Relaxed crystal structures

NbS2Br2 (P-1), relaxed in r2SCAN+D4:
{"group": "P-1", "cell": {"a": 6.576, "b": 6.583, "c": 7.348, "alpha": 90.04, "beta": 67.57, "gamma": 60.53}, "sites": [["Nb", "2i", 0.1265, 0.1245, 0.4993], ["S", "2i", 0.1449, 0.9411, 0.1921], ["S", "2i", 0.2008, 0.7614, 0.6322], ["Br", "2i", 0.2422, 0.4183, 0.2674], ["Br", "2i", 0.35, 0.1775, 0.7326]]}

NbSe2Br2 (P-1), relaxed in r2SCAN+D4:
{"group": "P-1", "cell": {"a": 6.748, "b": 6.754, "c": 7.505, "alpha": 89.63, "beta": 67.78, "gamma": 59.55}, "sites": [["Nb", "2i", 0.1262, 0.1243, 0.4996], ["Se", "2i", 0.1694, 0.9218, 0.1769], ["Se", "2i", 0.2182, 0.7437, 0.6331], ["Br", "2i", 0.2307, 0.4182, 0.2735], ["Br", "2i", 0.3521, 0.1692, 0.726]]}

Nb3Br8 (P3m1), relaxed in r2SCAN+D4:
{"group": "P3m1", "cell": {"a": 7.102, "c": 6.725}, "sites": [["Nb", "3d", 0.1345, 0.8655, 0.5], ["Br", "1a", 0, 0, 0.793], ["Br", "3d", 0.502, 0.498, 0.7147], ["Br", "3d", 0.8331, 0.1669, 0.2396], ["Br", "1b", "1/3", "2/3", 0.2897]]}

ScNbS2Br5 (C2/m), relaxed in r2SCAN+D4:
{"group": "C2/m", "cell": {"a": 6.645, "b": 11.444, "c": 13.356, "beta": 101.8}, "sites": [["Nb", "4g", 0, 0.1253, 0], ["S", "4i", 0.092, 0, 0.1546], ["S", "4i", 0.3023, 0, 0.0656], ["Br", "8j", 0.2352, 0.2959, 0.118], ["Sc", "4h", 0, 0.3338, 0.5], ["Br", "4i", 0.5958, 0, 0.3799], ["Br", "8j", 0.6268, 0.3251, 0.3841]]}

NbSiS2Br6 (P-1), relaxed in r2SCAN+D4:
{"group": "P-1", "cell": {"a": 6.577, "b": 6.59, "c": 16.759, "alpha": 84.71, "beta": 93.84, "gamma": 60.12}, "sites": [["Nb", "2i", 0.1253, 0.1253, -0.0001], ["S", "2i", 0.0769, 0.9184, 0.1227], ["S", "2i", 0.2976, 0.7008, 0.0517], ["Br", "2i", 0.5177, 0.0685, 0.0935], ["Br", "2i", 0.9277, 0.4777, 0.0933], ["Si", "2i", 0.8916, 0.361, 0.3461], ["Br", "2i", 0.2359, 0.0513, 0.3361], ["Br", "2i", 0.613, 0.3623, 0.2655], ["Br", "2i", 0.9037, 0.684, 0.3114], ["Br", "2i", 0.8107, 0.3487, 0.4705]]}

NbSiS2Br6 (P-1), relaxed in r2SCAN+rVV10:
{"group": "P-1", "cell": {"a": 6.562, "b": 6.571, "c": 16.448, "alpha": 84.33, "beta": 92.92, "gamma": 59.96}, "sites": [["Nb", "2i", 0.1254, 0.1254, -0.0001], ["S", "2i", 0.0724, 0.9181, 0.125], ["S", "2i", 0.2972, 0.699, 0.0526], ["Br", "2i", 0.5131, 0.0697, 0.0953], ["Br", "2i", 0.9229, 0.4786, 0.095], ["Si", "2i", 0.8868, 0.364, 0.3472], ["Br", "2i", 0.2305, 0.0549, 0.3326], ["Br", "2i", 0.6027, 0.3674, 0.2689], ["Br", "2i", 0.8948, 0.6905, 0.3108], ["Br", "2i", 0.8154, 0.3462, 0.4754]]}

NbSiS2Br6 (P-1), relaxed in r2SCAN+D4:
{"group": "P-1", "cell": {"a": 6.575, "b": 6.568, "c": 17.068, "alpha": 101.48, "beta": 95.27, "gamma": 60.21}, "sites": [["Nb", "2i", 0.1256, 0.1259, 0.0001], ["S", "2i", 0.0273, 0.0331, 0.1212], ["S", "2i", 0.2767, 0.7486, 0.0507], ["Br", "2i", 0.4802, 0.1574, 0.0929], ["Br", "2i", 0.8892, 0.567, 0.0925], ["Si", "2i", 0.7534, 0.4646, 0.3469], ["Br", "2i", 0.7795, 0.1137, 0.3376], ["Br", "2i", 0.4825, 0.6686, 0.2652], ["Br", "2i", 0.0924, 0.4147, 0.3137], ["Br", "2i", 0.6593, 0.6628, 0.4693]]}
